Relaxed structures: MgGa2Te4

One point defect at a time was put into MgGa2Te4: Te-on-Mg antisite; Mg-on-Te antisite (4-fold site). The perfect cell has 28 atoms. Its lattice was held, and the atoms relaxed.

MgGa2Te4 (R-3m), relaxed in r2SCAN+D3(BJ):
{"group": "R-3m", "cell": {"a": 4.215, "c": 41.846}, "sites": [["Ga", "6c", 0, 0, 0.2367], ["Mg", "3a", 0, 0, 0], ["Te", "6c", 0, 0, 0.1249], ["Te", "6c", 0, 0, 0.297]]}

MgGa2Te4 (R-3m), relaxed in r2SCAN+D4:
{"group": "R-3m", "cell": {"a": 4.222, "c": 41.982}, "sites": [["Ga", "6c", 0, 0, 0.2369], ["Mg", "3a", 0, 0, 0], ["Te", "6c", 0, 0, 0.1246], ["Te", "6c", 0, 0, 0.2971]]}

A neutral Te-on-Mg antisite in MgGa2Te4 (R-3m), 28-atom cell, relaxed in r2SCAN+D3(BJ):
{"group": "R-3m", "cell": {"a": 8.43, "c": 41.846}, "sites": [["Ga", "6c", 0, 0, 0.2356], ["Ga", "18h", 0.0038, 0.5019, 0.2327], ["Mg", "9e", 0, 0.5, 0], ["Te", "3a", 0, 0, 0], ["Te", "6c", 0, 0, 0.1265], ["Te", "6c", 0, 0, 0.2969], ["Te", "18h", 0.0065, 0.5033, 0.8725], ["Te", "18h", 0.0157, 0.5078, 0.2945]]}

A neutral Te-on-Mg antisite in MgGa2Te4 (R-3m), 28-atom cell, relaxed in rVV10:
{"group": "R-3m", "cell": {"a": 8.609, "c": 41.949}, "sites": [["Ga", "6c", 0, 0, 0.2345], ["Ga", "18h", 0.0028, 0.5014, 0.2314], ["Mg", "9e", 0, 0.5, 0], ["Te", "3a", 0, 0, 0], ["Te", "6c", 0, 0, 0.1288], ["Te", "6c", 0, 0, 0.2972], ["Te", "18h", 0.0062, 0.5031, 0.8706], ["Te", "18h", 0.0172, 0.5086, 0.2946]]}

A neutral Te-on-Mg antisite in MgGa2Te4 (R-3m), 28-atom cell, relaxed in r2SCAN+D4:
{"group": "R-3m", "cell": {"a": 8.444, "c": 41.982}, "sites": [["Ga", "6c", 0, 0, 0.2358], ["Ga", "18h", 0.0037, 0.5018, 0.2329], ["Mg", "9e", 0, 0.5, 0], ["Te", "3a", 0, 0, 0], ["Te", "6c", 0, 0, 0.1263], ["Te", "6c", 0, 0, 0.297], ["Te", "18h", 0.0067, 0.5033, 0.8728], ["Te", "18h", 0.0154, 0.5077, 0.2946]]}

A neutral Mg-on-Te antisite (4-fold site) in MgGa2Te4 (R-3m), 28-atom cell, relaxed in r2SCAN+D3(BJ):
{"group": "R3m", "cell": {"a": 8.43, "c": 41.846}, "sites": [["Ga", "3a", 0, 0, 0.2351], ["Ga", "3a", 0, 0, 0.769], ["Ga", "9b", 0.0036, 0.5018, 0.7636], ["Ga", "9b", 0.0073, 0.5037, 0.2338], ["Mg", "3a", 0, 0, 0.2967], ["Mg", "3a", 0, 0, 0.9982], ["Mg", "9b", 0.1777, 0.3554, 0.3378], ["Te", "3a", 0, 0, 0.1261], ["Te", "3a", 0, 0, 0.7082], ["Te", "3a", 0, 0, 0.8749], ["Te", "9b", 0.0023, 0.5012, 0.2956], ["Te", "9b", 0.0057, 0.5028, 0.1258], ["Te", "9b", 0.1678, 0.3357, 0.0355], ["Te", "9b", 0.1687, 0.3375, 0.2051]]}

A neutral Mg-on-Te antisite (4-fold site) in MgGa2Te4 (R-3m), 28-atom cell, relaxed in rVV10:
{"group": "R3m", "cell": {"a": 8.609, "c": 41.949}, "sites": [["Ga", "3a", 0, 0, 0.2363], ["Ga", "3a", 0, 0, 0.7723], ["Ga", "9b", 0.0018, 0.5009, 0.764], ["Ga", "9b", 0.0077, 0.5038, 0.2321], ["Mg", "3a", 0, 0, 0.2997], ["Mg", "3a", 0, 0, 0.9973], ["Mg", "9b", 0.1826, 0.3651, 0.3379], ["Te", "3a", 0, 0, 0.1265], ["Te", "3a", 0, 0, 0.7098], ["Te", "3a", 0, 0, 0.8728], ["Te", "9b", 0.0001, 0.5, 0.8704], ["Te", "9b", 0.0022, 0.5011, 0.2954], ["Te", "9b", 0.0088, 0.5044, 0.128], ["Te", "9b", 0.1689, 0.3378, 0.034]]}

A neutral Mg-on-Te antisite (4-fold site) in MgGa2Te4 (R-3m), 28-atom cell, relaxed in r2SCAN+D4:
{"group": "R3m", "cell": {"a": 8.444, "c": 41.982}, "sites": [["Ga", "3a", 0, 0, 0.2351], ["Ga", "3a", 0, 0, 0.7688], ["Ga", "9b", 0.0036, 0.5018, 0.7635], ["Ga", "9b", 0.0073, 0.5037, 0.234], ["Mg", "3a", 0, 0, 0.2966], ["Mg", "3a", 0, 0, 0.9982], ["Mg", "9b", 0.1776, 0.3552, 0.3379], ["Te", "3a", 0, 0, 0.1258], ["Te", "3a", 0, 0, 0.7081], ["Te", "3a", 0, 0, 0.8752], ["Te", "9b", 0.0024, 0.5012, 0.2957], ["Te", "9b", 0.0056, 0.5028, 0.1256], ["Te", "9b", 0.1678, 0.3355, 0.0355], ["Te", "9b", 0.1689, 0.3379, 0.2054]]}
